Relaxed structures: ScV2N2Br

In ScV2N2Br, every Br atom was replaced by Cl or I. Each began in the structure of ScV2N2Br, and the atoms and the lattice relaxed within its symmetry.

ScV2N2Br (P-6m2), relaxed in PBE (GPAW):
{"group": "P-6m2", "cell": {"a": 3.122, "c": 9.39}, "sites": [["Br", "1c", "1/3", "2/3", 0], ["N", "2i", "2/3", "1/3", 0.3481], ["Sc", "1b", 0, 0, 0.5], ["V", "2h", "1/3", "2/3", 0.2545]]}
